Relaxed surfaces of Zr5B8PbHgCd (P3m1)

Miller indices refer to the conventional cell with roughly a = 3.2 Å, c = 24.6 Å. A slab's termination, or an adsorbate's site, needn't be the most stable one. Unless it was free, the lattice is the bulk crystal's, which may come from another functional.

A (0001) slab (8 B, 1 Cd, 1 Hg, 1 Pb and 5 Zr atoms), relaxed in r2SCAN with the first 12 atoms held:
16
Lattice="3.2012 0 0 -1.6006 2.7723 0 0 0 36.5405" pbc="T T F"
Zr 0 0 12.431
B 1.601 0.924 14.13
B 0 1.848 14.135
Zr 0 0 15.904
B 1.601 0.924 17.67
B 0 1.848 17.672
Zr 0 0 19.44
B 1.601 0.924 21.208
B 0 1.848 21.21
Zr 0 0 22.976
B 1.601 0.924 24.742
B 0 1.848 24.75
Hg 1.601 0.924 7.239
Cd 0 1.848 9.879
Zr 0 0 26.436
Pb 1.601 0.924 29.174

A (11-21) slab (56 B, 7 Cd, 7 Hg, 7 Pb and 35 Zr atoms), relaxed in r2SCAN with the first 44 atoms held:
112
Lattice="5.5447 0 0 2.7723 24.5444 0 0 0 26.0236" pbc="T T F"
B 3.696 18.93 10.97
B 7.393 18.935 10.97
Zr 5.545 20.701 11.086
B 3.696 22.463 11.201
B 7.393 22.465 11.201
Zr 5.545 24.229 11.316
B 0.924 1.449 11.432
B 4.621 1.451 11.432
Zr 2.772 3.213 11.547
B 0.924 4.976 11.662
B 4.621 4.984 11.663
Zr 2.772 6.676 11.773
Pb 6.469 9.265 11.942
Hg 6.469 12.21 12.135
Cd 4.621 14.61 12.292
Zr 2.772 17.131 12.456
B 4.621 18.831 12.567
B 6.469 18.826 12.567
Zr 2.772 20.597 12.683
B 4.621 22.36 12.798
B 6.469 22.359 12.798
Zr 2.772 24.125 12.913
B 1.848 1.346 13.029
B 3.696 1.345 13.029
Zr 5.545 3.109 13.144
B 1.848 4.879 13.26
B 3.696 4.871 13.259
Zr 5.545 6.572 13.37
Pb 3.696 9.16 13.539
Hg 3.696 12.106 13.732
Cd 1.848 14.506 13.889
Zr 5.545 17.026 14.054
B 3.696 18.722 14.164
B 7.393 18.727 14.165
Zr 5.545 20.492 14.28
B 3.696 22.254 14.395
B 7.393 22.256 14.395
Zr 5.545 24.02 14.511
B 0.924 1.24 14.626
B 4.621 1.242 14.626
Zr 2.772 3.004 14.741
B 0.924 4.767 14.856
B 4.621 4.775 14.857
Zr 2.772 6.468 14.968
Zr 5.551 17.749 7.574
Cd 7.158 14.941 7.805
B 3.664 19.167 7.855
B 7.42 19.174 7.858
Zr 5.546 20.974 7.879
B 3.634 22.673 8.134
B 7.454 22.675 8.132
Zr 5.543 24.441 8.092
Zr 2.765 3.37 8.333
B 0.858 1.636 8.365
B 4.681 1.639 8.364
Zr 2.746 6.586 8.42
Pb 6.499 9.315 8.351
Hg 6.009 12.275 8.427
B 4.649 5.148 8.538
B 0.889 5.123 8.555
Cd 4.493 14.838 8.952
Zr 2.759 17.387 9.215
B 4.625 19.093 9.377
B 6.456 19.09 9.379
Zr 2.771 20.814 9.478
B 4.633 22.592 9.602
B 6.455 22.593 9.601
Zr 2.771 24.333 9.723
B 1.86 1.532 9.829
B 3.681 1.532 9.828
Zr 5.542 3.309 9.939
Pb 3.674 9.272 9.918
B 1.856 5.044 10.073
B 3.685 5.037 10.062
Zr 5.548 6.745 10.102
Hg 3.353 12.253 10.075
Cd 1.818 14.702 10.81
Zr 5.54 17.257 10.829
Hg 6.475 12.035 15.283
Pb 6.492 9.059 15.478
Cd 4.698 14.492 15.708
Zr 2.764 16.947 15.718
B 4.631 18.664 15.761
B 6.459 18.661 15.755
Zr 2.774 20.389 15.887
B 4.634 22.171 15.997
B 6.456 22.171 15.998
Zr 2.772 23.912 16.103
B 1.86 1.109 16.224
B 3.682 1.108 16.225
Zr 5.543 2.88 16.343
B 1.856 4.619 16.444
B 3.682 4.607 16.451
Zr 5.538 6.292 16.651
Hg 3.866 11.864 17.063
Pb 3.648 8.757 17.279
Cd 1.958 14.318 17.271
B 3.676 18.546 17.282
B 7.428 18.556 17.277
Zr 5.573 17.107 17.386
Zr 5.549 20.337 17.49
B 3.635 22.059 17.463
B 7.457 22.061 17.462
B 0.859 1.019 17.692
B 4.681 1.021 17.691
Zr 5.542 23.806 17.734
Zr 2.766 2.724 17.946
B 0.888 4.488 17.958
B 4.65 4.504 17.98
Zr 2.754 5.897 18.306
Hg 6.689 11.546 18.398
Pb 6.487 8.564 18.866

A (11-24) slab (56 B, 7 Cd, 7 Hg, 7 Pb and 35 Zr atoms), relaxed in r2SCAN with the first 48 atoms held:
112
Lattice="5.5447 0 0 0 25.3151 0 0 0 27.8361" pbc="T T F"
Zr 2.772 1.395 11.715
Pb 3.696 7.667 11.701
B 1.848 21.174 11.923
B 3.696 21.172 11.922
Zr 2.772 15.698 12.146
B 0.924 3.104 12.162
B 4.621 3.112 12.164
Hg 3.696 10.523 12.447
Zr 0 22.884 12.37
Zr 2.772 4.753 12.593
B 0.924 17.342 12.575
B 4.621 17.347 12.577
B 1.848 24.596 12.817
B 3.696 24.595 12.817
Zr 2.772 19.059 13.024
Cd 1.848 12.85 13.055
Pb 0.924 7.262 13.249
Zr 0 0.99 13.264
B 0.924 20.767 13.471
B 4.621 20.769 13.471
B 1.848 2.707 13.713
B 3.696 2.699 13.711
Zr 0 15.294 13.694
Zr 2.772 22.479 13.918
Hg 0.924 10.118 13.996
Zr 0 4.348 14.142
B 1.848 16.942 14.125
B 3.696 16.937 14.124
B 0.924 24.19 14.365
B 4.621 24.192 14.366
Cd 4.621 12.445 14.604
Zr 0 18.654 14.573
Zr 2.772 0.585 14.813
Pb 3.696 6.857 14.798
B 1.848 20.364 15.02
B 3.696 20.362 15.019
Zr 2.772 14.889 15.243
B 0.924 2.294 15.259
B 4.621 2.302 15.261
Hg 3.696 9.713 15.544
Zr 0 22.075 15.467
Zr 2.772 3.943 15.69
B 0.924 16.532 15.672
B 4.621 16.537 15.674
B 1.848 23.787 15.914
B 3.696 23.785 15.914
Zr 2.772 18.249 16.121
Cd 1.848 12.04 16.153
Zr 5.509 17.261 7.497
B 1.868 18.568 8.018
B 3.652 18.572 8.023
Cd 4.703 14.252 8.397
Zr 5.537 20.351 8.389
Hg 3.49 11.606 8.93
B 1.905 21.968 8.95
B 3.632 21.964 8.949
Zr 2.737 16.581 9.047
Zr 5.544 23.712 9.248
B 0.902 18.224 9.504
B 4.612 18.226 9.508
B 1.91 0.065 9.846
B 3.629 0.063 9.847
Zr 2.764 19.887 9.921
Pb 0.898 7.943 10.031
Cd 1.692 13.68 9.979
Zr 5.543 1.788 10.152
Hg 0.747 10.868 10.397
B 0.908 21.611 10.38
B 4.63 21.61 10.38
Zr 5.54 16.15 10.576
B 1.884 3.493 10.701
B 3.653 3.492 10.707
Zr 2.77 23.297 10.823
Zr 5.543 4.971 10.862
B 1.84 17.758 11.039
B 3.688 17.756 11.035
B 0.908 24.992 11.259
B 4.633 24.991 11.259
Cd 4.601 13.251 11.511
Zr 5.541 19.473 11.495
Zr 5.542 0.162 16.343
B 0.911 19.966 16.575
B 4.634 19.967 16.575
Pb 0.824 6.37 16.71
B 1.846 1.879 16.817
B 3.694 1.87 16.811
Zr 5.542 14.685 16.989
Zr 2.772 21.656 17.009
B 1.891 16.147 17.128
B 3.66 16.155 17.132
Zr 5.533 3.448 17.297
Hg 1.22 9.356 17.448
B 0.912 23.334 17.45
B 4.632 23.333 17.45
Zr 5.544 17.869 17.688
Cd 4.828 11.71 17.781
Zr 2.773 25.042 17.912
B 1.911 19.572 17.989
B 3.634 19.573 17.99
B 0.913 1.376 18.347
B 4.625 1.385 18.347
Pb 3.544 5.965 18.519
Hg 4.005 8.973 18.631
Zr 0 21.237 18.588
Zr 2.777 3.009 18.832
B 1.902 22.966 18.888
B 3.639 22.963 18.884
Zr 5.544 24.549 19.445
B 1.88 0.997 19.824
B 3.645 1.001 19.813
Pb 0.634 5.17 20.002
Zr 0.008 2.244 20.427

A (11-24) slab (56 B, 7 Cd, 7 Hg, 7 Pb and 35 Zr atoms), relaxed in r2SCAN with the first 56 atoms held:
112
Lattice="5.5447 0 0 0 25.3151 0 0 0 29.1309" pbc="T T F"
B 0.924 25 11.907
B 4.621 25.001 11.908
Cd 4.621 13.254 12.146
Zr 0 19.463 12.114
Pb 3.696 7.667 12.34
Zr 2.772 1.395 12.354
B 1.848 21.174 12.561
B 3.696 21.172 12.561
B 0.924 3.104 12.801
B 4.621 3.112 12.803
Zr 2.772 15.698 12.785
Zr 0 22.884 13.009
Hg 3.696 10.523 13.086
Zr 2.772 4.753 13.232
B 0.924 17.342 13.214
B 4.621 17.347 13.215
B 1.848 24.596 13.456
B 3.696 24.595 13.456
Cd 1.848 12.85 13.694
Zr 2.772 19.059 13.663
Zr 0 0.99 13.903
Pb 0.924 7.262 13.888
B 0.924 20.767 14.11
B 4.621 20.769 14.11
B 3.696 2.699 14.35
Zr 0 15.294 14.333
B 1.848 2.707 14.352
Hg 0.924 10.118 14.635
Zr 2.772 22.479 14.557
Zr 0 4.348 14.781
B 1.848 16.942 14.764
B 3.696 16.937 14.763
B 0.924 24.19 15.004
B 4.621 24.192 15.005
Cd 4.621 12.445 15.243
Zr 0 18.654 15.212
Pb 3.696 6.857 15.437
Zr 2.772 0.585 15.451
B 1.848 20.364 15.659
B 3.696 20.362 15.658
B 0.924 2.294 15.898
B 4.621 2.302 15.9
Zr 2.772 14.889 15.882
Zr 0 22.075 16.106
Hg 3.696 9.713 16.183
Zr 2.772 3.943 16.329
B 0.924 16.532 16.311
B 4.621 16.537 16.313
B 1.848 23.787 16.553
B 3.696 23.785 16.553
Cd 1.848 12.04 16.791
Zr 2.772 18.249 16.76
Zr 0 0.18 17
Pb 0.924 6.453 16.985
B 0.924 19.958 17.207
B 4.621 19.959 17.207
Cd 1.611 14.478 7.826
Zr 0.004 17.247 8.109
Hg 0.623 11.748 8.179
B 1.871 18.59 8.658
B 3.656 18.582 8.662
Zr 0.001 20.356 9.02
Cd 4.442 14.131 9.101
B 1.907 21.974 9.59
B 3.63 21.967 9.594
Zr 2.745 16.589 9.659
Hg 3.625 11.165 9.75
Zr 0 23.722 9.893
B 0.906 18.215 10.136
B 4.619 18.22 10.135
B 1.91 0.069 10.486
B 3.633 0.066 10.485
Zr 2.769 19.89 10.561
Zr 5.538 1.786 10.794
Cd 1.767 13.642 10.758
B 0.909 21.61 11.017
B 4.632 21.61 11.016
Hg 0.921 10.531 11.104
Zr 5.533 16.129 11.203
B 1.883 3.511 11.343
B 3.657 3.491 11.348
Zr 5.521 4.955 11.543
Zr 2.771 23.299 11.464
B 3.695 17.747 11.67
B 1.841 17.753 11.671
B 1.847 1.896 17.461
B 3.698 1.881 17.451
Zr 0.029 14.694 17.58
Zr 2.772 21.653 17.647
Hg 0.988 9.403 17.713
B 1.89 16.145 17.766
B 3.664 16.138 17.767
Zr 5.539 3.484 17.92
B 0.909 23.337 18.095
B 4.633 23.337 18.092
Zr 0.004 17.869 18.322
Zr 2.769 25.047 18.546
B 1.91 19.574 18.631
B 3.636 19.57 18.63
Pb 3.671 6.145 18.922
B 0.913 1.402 18.995
B 4.63 1.409 18.989
Zr 5.539 21.23 19.221
Zr 2.784 3.018 19.499
B 1.91 22.971 19.518
B 3.636 22.966 19.521
Zr 5.534 24.574 20.093
B 3.656 0.984 20.445
B 1.885 0.999 20.462
Pb 0.795 5.238 20.54
Zr 5.513 2.271 21.086
Pb 3.657 4.885 22.026

A (11-23) slab (56 B, 7 Cd, 7 Hg, 7 Pb and 35 Zr atoms), relaxed in r2SCAN with the first 45 atoms held:
112
Lattice="5.5447 0 0 2.7723 24.9584 0 0 0 27.1207" pbc="T T F"
B 1.848 3.977 11.441
B 3.696 3.969 11.439
B 3.696 21.68 11.649
B 7.393 21.682 11.65
Cd 4.621 13.752 11.726
Zr 5.545 5.642 11.767
Zr 5.545 23.417 11.99
Zr 2.772 16.231 12.212
B 0.924 0.193 12.33
B 4.621 0.195 12.33
Pb 3.696 8.187 12.266
B 4.621 17.903 12.54
B 6.469 17.898 12.539
Zr 2.772 1.928 12.67
Hg 3.696 11.084 12.834
Zr 2.772 19.639 12.88
B 0.924 3.662 13.01
B 4.621 3.669 13.012
B 4.621 21.374 13.22
B 6.469 21.372 13.22
Zr 2.772 5.334 13.338
Cd 1.848 13.444 13.297
Zr 2.772 23.109 13.561
Pb 0.924 7.879 13.837
Zr 5.545 15.923 13.783
B 4.621 24.845 13.901
B 6.469 24.844 13.901
B 3.696 17.59 14.11
B 7.393 17.595 14.111
Zr 5.545 1.62 14.241
Hg 6.469 10.776 14.405
Zr 5.545 19.331 14.451
B 1.848 3.361 14.582
B 3.696 3.354 14.581
B 3.696 21.064 14.791
B 7.393 21.066 14.791
Zr 5.545 5.026 14.909
Cd 4.621 13.136 14.868
Zr 5.545 22.801 15.131
Pb 3.696 7.571 15.408
Zr 2.772 15.615 15.354
B 3.696 24.536 15.471
B 7.393 24.537 15.472
B 4.621 17.287 15.681
B 6.469 17.282 15.68
Zr 5.497 17.475 7.495
B 3.653 18.836 7.914
B 7.406 18.831 7.916
Zr 5.539 20.634 8.173
B 3.633 22.283 8.632
B 7.451 22.286 8.634
Cd 4.513 14.441 8.698
Zr 5.542 24.05 8.823
Pb 3.575 8.787 8.869
Hg 3.376 11.743 9.136
Zr 2.743 16.921 9.068
B 0.858 0.79 9.314
B 4.684 0.794 9.319
B 4.613 18.59 9.427
B 6.447 18.583 9.422
Zr 2.767 2.539 9.513
Zr 2.763 20.27 9.729
B 0.888 4.272 9.959
B 4.656 4.272 9.956
Zr 2.78 5.765 10.028
Cd 1.762 14.066 10.044
B 4.63 22.02 10.082
B 6.453 22.022 10.082
Pb 6.363 8.343 10.285
Zr 2.771 23.732 10.418
Zr 5.545 16.578 10.615
B 3.681 0.496 10.749
B 1.861 0.496 10.75
Hg 6.244 11.316 10.771
B 3.69 18.216 10.978
B 7.385 18.216 10.981
Zr 5.543 2.254 11.087
Zr 5.541 19.957 11.327
Zr 2.77 1.301 15.795
Hg 3.721 10.508 15.899
Zr 2.771 19.004 16.031
B 0.93 3.036 16.15
B 4.62 3.046 16.156
B 4.634 20.765 16.37
B 6.455 20.764 16.369
Zr 2.772 4.678 16.529
Zr 2.772 22.479 16.699
Cd 2.012 12.995 16.859
B 4.633 24.189 17.036
B 6.457 24.189 17.034
Zr 5.537 15.514 17.111
B 3.658 16.988 17.161
B 7.427 16.982 17.16
Zr 5.547 0.97 17.389
Pb 0.827 7.168 17.453
Hg 1.171 10.151 17.585
Zr 5.547 18.733 17.607
B 1.858 2.661 17.713
B 3.689 2.653 17.712
B 3.631 20.459 17.801
B 7.456 20.459 17.804
Zr 5.548 4.3 18.088
Cd 4.843 12.481 18.053
Zr 5.547 22.163 18.296
B 3.637 23.914 18.486
B 7.449 23.913 18.488
Zr 2.775 0.586 18.949
Hg 3.939 9.629 18.976
Pb 3.552 6.575 19.135
B 0.884 2.369 19.207
B 4.651 2.366 19.218
Zr 2.789 3.683 19.709

A (11-23) slab (56 B, 7 Cd, 7 Hg, 7 Pb and 35 Zr atoms), relaxed in r2SCAN with the first 48 atoms held:
112
Lattice="5.5447 0 0 2.7723 24.9584 0 0 0 28.1057" pbc="T T F"
Hg 6.469 11.392 11.749
Zr 5.545 19.947 11.796
B 1.848 3.977 11.927
B 3.696 3.969 11.925
B 3.696 21.68 12.135
B 7.393 21.682 12.136
Cd 4.621 13.752 12.212
Zr 5.545 5.642 12.253
Zr 5.545 23.417 12.476
Zr 2.772 16.231 12.698
B 0.924 0.193 12.816
B 4.621 0.195 12.816
Pb 3.696 8.187 12.752
B 4.621 17.903 13.026
B 6.469 17.898 13.025
Zr 2.772 1.928 13.156
Hg 3.696 11.084 13.32
Zr 2.772 19.639 13.366
B 0.924 3.662 13.496
B 4.621 3.669 13.498
B 4.621 21.374 13.706
B 6.469 21.372 13.706
Zr 2.772 5.334 13.824
Cd 1.848 13.444 13.783
Zr 2.772 23.109 14.047
Pb 0.924 7.879 14.323
Zr 5.545 15.923 14.269
B 4.621 24.845 14.387
B 6.469 24.844 14.387
B 3.696 17.59 14.596
B 7.393 17.595 14.597
Zr 5.545 1.62 14.727
Hg 6.469 10.776 14.891
Zr 5.545 19.331 14.937
B 1.848 3.361 15.068
B 3.696 3.354 15.067
B 3.696 21.064 15.277
B 7.393 21.066 15.277
Zr 5.545 5.026 15.395
Cd 4.621 13.136 15.354
Zr 5.545 22.801 15.617
Zr 2.772 15.615 15.84
Pb 3.696 7.571 15.894
B 3.696 24.536 15.957
B 7.393 24.537 15.958
B 4.621 17.287 16.167
B 6.469 17.282 16.166
Zr 2.772 1.312 16.298
Cd 1.679 14.724 7.729
Zr 5.54 17.48 7.932
B 3.659 18.851 8.398
B 7.418 18.851 8.405
Hg 6.179 12.093 8.515
Zr 5.541 20.639 8.651
Cd 4.492 14.519 8.98
B 3.632 22.287 9.121
B 7.452 22.291 9.122
Zr 5.543 24.05 9.31
Zr 2.741 16.909 9.526
B 0.858 0.793 9.804
B 4.683 0.796 9.804
Hg 3.606 11.2 9.823
B 4.616 18.58 9.895
B 6.449 18.574 9.899
Zr 2.766 2.533 10.002
Zr 2.767 20.272 10.217
B 4.655 4.289 10.442
B 0.889 4.27 10.451
Zr 2.753 5.741 10.547
B 4.632 22.018 10.567
B 6.454 22.02 10.567
Cd 1.815 14.063 10.764
Zr 2.771 23.735 10.906
Pb 1.021 8.48 10.997
Zr 5.536 16.571 11.105
B 1.862 0.493 11.237
B 3.681 0.495 11.236
B 3.693 18.206 11.455
B 7.384 18.21 11.46
Zr 5.544 2.256 11.569
Zr 2.774 19.002 16.517
B 0.927 3.036 16.645
B 4.622 3.049 16.654
Hg 3.877 10.559 16.743
B 4.635 20.762 16.854
B 6.455 20.763 16.855
Zr 2.777 4.655 17.014
Cd 1.995 12.922 17.152
Zr 2.772 22.474 17.183
B 4.632 24.184 17.52
B 6.454 24.183 17.522
Zr 5.571 15.527 17.551
B 1.887 16.986 17.645
B 3.669 16.976 17.65
Zr 5.541 0.958 17.87
Pb 0.919 7.23 17.858
Hg 6.669 10.232 17.969
Zr 5.549 18.733 18.092
B 3.685 2.647 18.218
B 1.856 2.657 18.209
B 3.634 20.456 18.289
B 7.457 20.458 18.289
Zr 5.55 4.289 18.631
Zr 5.539 22.157 18.781
B 3.636 23.901 18.971
B 7.453 23.904 18.969
Zr 2.762 0.576 19.443
Pb 3.564 6.559 19.576
B 0.883 2.319 19.687
B 4.656 2.336 19.714
Zr 2.737 3.642 20.246
Pb 0.863 6.357 21.071

A (11-21) slab (56 B, 7 Cd, 7 Hg, 7 Pb and 35 Zr atoms), relaxed in r2SCAN with the first 44 atoms held:
112
Lattice="5.5447 0 0 2.7723 24.5444 0 0 0 25.9879" pbc="T T F"
Zr 2.772 17.131 11.016
B 4.621 18.831 11.127
B 6.469 18.826 11.127
Zr 2.772 20.597 11.242
B 4.621 22.36 11.358
B 6.469 22.359 11.358
Zr 2.772 24.125 11.473
B 1.848 1.346 11.588
B 3.696 1.345 11.588
Zr 5.545 3.109 11.704
B 1.848 4.879 11.819
B 3.696 4.871 11.819
Zr 5.545 6.572 11.93
Pb 3.696 9.16 12.099
Hg 3.696 12.106 12.292
Cd 1.848 14.506 12.448
Zr 5.545 17.026 12.613
B 3.696 18.722 12.724
B 7.393 18.727 12.724
Zr 5.545 20.492 12.84
B 3.696 22.254 12.955
B 7.393 22.256 12.955
Zr 5.545 24.02 13.07
B 0.924 1.24 13.186
B 4.621 1.242 13.186
Zr 2.772 3.004 13.301
B 0.924 4.767 13.416
B 4.621 4.775 13.417
Zr 2.772 6.468 13.527
Pb 6.469 9.056 13.696
Hg 6.469 12.001 13.889
Cd 4.621 14.401 14.046
Zr 2.772 16.922 14.21
B 4.621 18.622 14.321
B 6.469 18.617 14.321
Zr 2.772 20.388 14.437
B 4.621 22.152 14.552
B 6.469 22.15 14.552
Zr 2.772 23.916 14.667
B 1.848 1.138 14.783
B 3.696 1.136 14.783
Zr 5.545 2.9 14.898
B 1.848 4.671 15.014
B 3.696 4.663 15.013
Hg 5.859 12.319 6.962
Zr 2.787 17.643 7.726
Cd 4.515 14.871 7.778
B 4.652 19.065 8.019
B 6.442 19.056 8.016
Zr 2.776 20.864 8.038
Zr 2.771 24.334 8.25
B 4.684 22.566 8.29
B 6.407 22.564 8.291
B 1.908 1.532 8.521
B 3.631 1.53 8.522
Zr 5.537 3.266 8.49
Pb 3.72 9.214 8.519
Zr 5.52 6.483 8.579
Hg 3.164 12.17 8.553
B 1.876 5.041 8.696
B 3.662 5.016 8.713
Cd 1.861 14.771 9.104
Zr 5.541 17.272 9.372
B 3.686 18.975 9.541
B 7.402 18.979 9.537
Zr 5.546 20.704 9.638
B 3.684 22.486 9.758
B 7.406 22.486 9.758
Zr 5.544 24.227 9.88
B 0.909 1.427 9.984
B 4.633 1.427 9.985
Zr 2.77 3.203 10.093
Pb 6.441 9.166 10.082
B 0.912 4.933 10.22
B 4.628 4.941 10.231
Zr 2.774 6.639 10.254
Hg 6.157 12.145 10.398
Cd 4.648 14.603 10.885
Zr 5.55 6.322 15.181
Pb 3.71 8.937 15.616
Cd 1.906 14.39 15.826
Zr 5.537 16.849 15.864
B 3.687 18.557 15.912
B 7.402 18.561 15.918
Zr 5.546 20.283 16.041
Hg 3.142 11.827 16.052
B 3.684 22.064 16.154
B 7.406 22.062 16.153
Zr 5.544 23.801 16.258
B 0.909 0.994 16.38
B 4.632 0.993 16.378
Zr 2.769 2.757 16.501
B 0.912 4.479 16.626
B 4.627 4.488 16.616
Zr 2.777 6.152 16.831
Cd 4.694 14.239 17.248
B 6.445 18.439 17.438
B 4.654 18.451 17.433
Pb 6.413 8.558 17.477
Zr 2.797 16.999 17.539
Hg 5.773 11.59 17.554
Zr 2.777 20.229 17.648
B 6.408 21.949 17.62
B 4.685 21.951 17.62
B 1.908 0.901 17.848
B 3.635 0.898 17.851
Zr 2.767 23.693 17.891
Zr 5.533 2.587 18.112
B 3.657 4.339 18.132
B 1.878 4.358 18.149
Zr 5.511 5.74 18.498
Pb 3.658 8.491 18.974

A (11-22) slab (56 B, 7 Cd, 7 Hg, 7 Pb and 35 Zr atoms), relaxed in r2SCAN with the first 42 atoms held:
112
Lattice="5.5447 0 0 0 24.7004 0 0 0 26.3391" pbc="T T F"
Zr 0 20.363 11.124
Pb 0.924 8.895 11.24
B 1.848 22.115 11.353
B 3.696 22.114 11.353
Hg 0.924 11.822 11.622
Zr 0 23.869 11.583
B 1.848 0.923 11.812
B 3.696 0.921 11.812
Cd 4.621 14.207 11.934
Zr 0 2.674 12.041
B 1.848 4.434 12.271
B 3.696 4.426 12.27
Zr 2.772 16.711 12.261
Zr 0 6.116 12.491
B 0.924 18.396 12.481
B 4.621 18.401 12.482
Zr 2.772 20.155 12.711
Pb 3.696 8.688 12.827
B 0.924 21.906 12.94
B 4.621 21.908 12.941
Hg 3.696 11.614 13.209
Zr 2.772 23.661 13.17
B 0.924 0.714 13.399
B 4.621 0.715 13.399
Cd 1.848 13.999 13.521
Zr 2.772 2.467 13.628
Zr 0 16.504 13.848
B 0.924 4.218 13.857
B 4.621 4.226 13.858
Zr 2.772 5.908 14.078
B 1.848 18.193 14.069
B 3.696 18.188 14.069
Zr 0 19.948 14.299
Pb 0.924 8.48 14.414
B 1.848 21.7 14.528
B 3.696 21.699 14.527
Hg 0.924 11.407 14.796
Zr 0 23.454 14.757
B 1.848 0.508 14.986
B 3.696 0.506 14.986
Cd 4.621 13.792 15.108
Zr 0 2.259 15.215
Zr 5.514 17.663 7.449
Pb 0.831 9.227 7.813
B 1.876 19.024 7.803
B 3.662 19.035 7.804
Zr 0 20.843 7.949
Hg 0.376 12.171 8.106
B 1.909 22.521 8.304
B 3.636 22.519 8.303
Zr 0 24.29 8.379
Cd 4.786 14.729 8.659
B 1.913 1.313 8.765
B 3.633 1.308 8.762
Zr 5.544 3.06 8.842
Zr 0.019 6.299 9.142
Zr 2.77 17.181 9.071
B 1.884 4.798 9.17
B 3.676 4.798 9.173
Pb 3.617 8.91 9.267
B 0.913 18.87 9.319
B 4.623 18.877 9.324
Hg 3.29 11.934 9.545
Zr 2.768 20.578 9.525
B 0.911 22.35 9.767
B 4.633 22.349 9.767
Zr 2.772 24.076 9.996
B 0.911 1.115 10.215
B 4.634 1.114 10.215
Cd 1.864 14.398 10.23
Zr 2.775 2.883 10.44
Zr 0.004 16.949 10.643
B 0.923 4.599 10.685
B 4.637 4.614 10.685
Zr 2.785 6.293 10.833
B 1.846 18.606 10.9
B 3.695 18.604 10.899
B 3.7 4.002 15.446
B 1.849 4.014 15.451
Zr 2.776 16.335 15.48
Zr 5.542 5.66 15.723
B 0.914 18.008 15.654
B 4.631 18.019 15.656
Zr 2.771 19.735 15.896
B 0.911 21.505 16.122
B 4.634 21.506 16.122
Zr 2.772 23.239 16.34
Pb 3.583 8.205 16.484
B 0.913 0.261 16.568
B 4.633 0.261 16.569
Zr 2.774 2.019 16.812
Hg 3.279 11.157 16.774
B 0.915 3.718 17.034
B 4.628 3.725 17.034
Cd 2.064 13.796 17.049
Zr 5.542 16.329 17.2
B 1.881 17.808 17.161
B 3.668 17.816 17.164
Zr 2.778 5.381 17.302
Zr 0.001 19.567 17.494
B 1.913 21.299 17.575
B 3.633 21.3 17.574
B 1.903 0.078 18.038
B 3.637 0.078 18.036
Zr 0 23.023 17.959
Cd 4.926 13.332 18.104
Pb 0.791 7.668 18.211
Hg 0.438 10.641 18.187
Zr 0.001 1.727 18.396
B 3.65 3.523 18.545
B 1.879 3.524 18.553
Zr 0.008 4.853 18.974

A (11-22) slab (56 B, 7 Cd, 7 Hg, 7 Pb and 35 Zr atoms), relaxed in r2SCAN with the first 42 atoms held:
112
Lattice="5.5447 0 0 0 24.7004 0 0 0 27.0026" pbc="T T F"
Zr 0 20.363 11.452
Pb 0.924 8.895 11.567
B 1.848 22.115 11.681
B 3.696 22.114 11.681
Hg 0.924 11.822 11.95
Zr 0 23.869 11.91
B 1.848 0.923 12.139
B 3.696 0.921 12.139
Cd 4.621 14.207 12.261
Zr 0 2.674 12.368
B 1.848 4.434 12.598
B 3.696 4.426 12.597
Zr 2.772 16.711 12.589
Zr 0 6.116 12.818
B 0.924 18.396 12.809
B 4.621 18.401 12.81
Zr 2.772 20.155 13.039
Pb 3.696 8.688 13.154
B 0.924 21.906 13.268
B 4.621 21.908 13.268
Hg 3.696 11.614 13.537
Zr 2.772 23.661 13.497
B 0.924 0.714 13.726
B 4.621 0.715 13.726
Cd 1.848 13.999 13.848
Zr 2.772 2.467 13.955
B 0.924 4.218 14.184
B 4.621 4.226 14.185
Zr 0 16.504 14.176
Zr 2.772 5.908 14.405
B 1.848 18.193 14.397
B 3.696 18.188 14.396
Zr 0 19.948 14.626
Pb 0.924 8.48 14.741
B 1.848 21.7 14.855
B 3.696 21.699 14.855
Hg 0.924 11.407 15.124
Zr 0 23.454 15.084
B 1.848 0.508 15.314
B 3.696 0.506 15.313
Cd 4.621 13.792 15.436
Zr 0 2.259 15.542
Cd 1.669 14.914 7.691
Zr 5.53 17.649 7.762
B 3.657 19.05 8.129
B 1.864 19.053 8.133
Zr 5.541 20.846 8.269
Hg 0.582 12.264 8.432
B 1.909 22.527 8.634
B 3.633 22.523 8.632
Zr 5.54 24.292 8.707
B 1.91 1.315 9.093
B 3.632 1.312 9.092
Cd 4.452 14.699 9.091
Zr 5.537 3.058 9.177
Zr 2.741 17.198 9.375
B 1.879 4.817 9.5
B 3.671 4.797 9.512
Zr 5.531 6.278 9.511
B 0.903 18.872 9.646
B 4.617 18.874 9.645
Pb 3.788 8.981 9.766
Hg 3.429 11.928 9.888
Zr 2.767 20.584 9.856
B 4.632 22.348 10.094
B 0.909 22.35 10.093
Zr 2.771 24.079 10.326
B 0.909 1.113 10.542
B 4.634 1.113 10.544
Zr 2.772 2.883 10.765
Cd 1.829 14.403 10.774
B 0.914 4.596 11.012
B 4.63 4.604 11.022
Zr 0 16.94 10.974
Zr 2.769 6.294 11.174
B 1.84 18.606 11.228
B 3.693 18.602 11.224
B 1.849 4.021 15.786
B 3.701 4.007 15.778
Zr 2.766 16.318 15.823
Zr 0.005 5.657 16.045
B 0.915 18.02 15.976
B 4.631 18.024 15.983
Zr 2.774 19.734 16.223
B 0.911 21.506 16.448
B 4.634 21.505 16.448
Pb 3.699 8.264 16.683
Zr 2.772 23.234 16.665
B 0.91 0.261 16.898
B 4.632 0.26 16.896
Hg 3.816 11.307 16.909
Zr 2.77 2.011 17.134
Cd 1.922 13.643 17.217
B 0.913 3.725 17.372
B 4.629 3.732 17.362
Zr 0.034 16.347 17.485
B 1.88 17.814 17.487
B 3.675 17.799 17.493
Zr 2.78 5.384 17.688
Zr 0.006 19.572 17.817
B 1.912 21.3 17.902
B 3.634 21.297 17.902
Hg 1.061 10.861 18.273
Zr 5.541 23.021 18.286
B 1.909 0.074 18.358
B 3.636 0.071 18.361
Pb 0.843 7.744 18.504
Zr 5.534 1.737 18.73
B 1.882 3.507 18.88
B 3.659 3.485 18.864
Zr 5.511 4.861 19.32
Pb 3.652 7.582 19.989
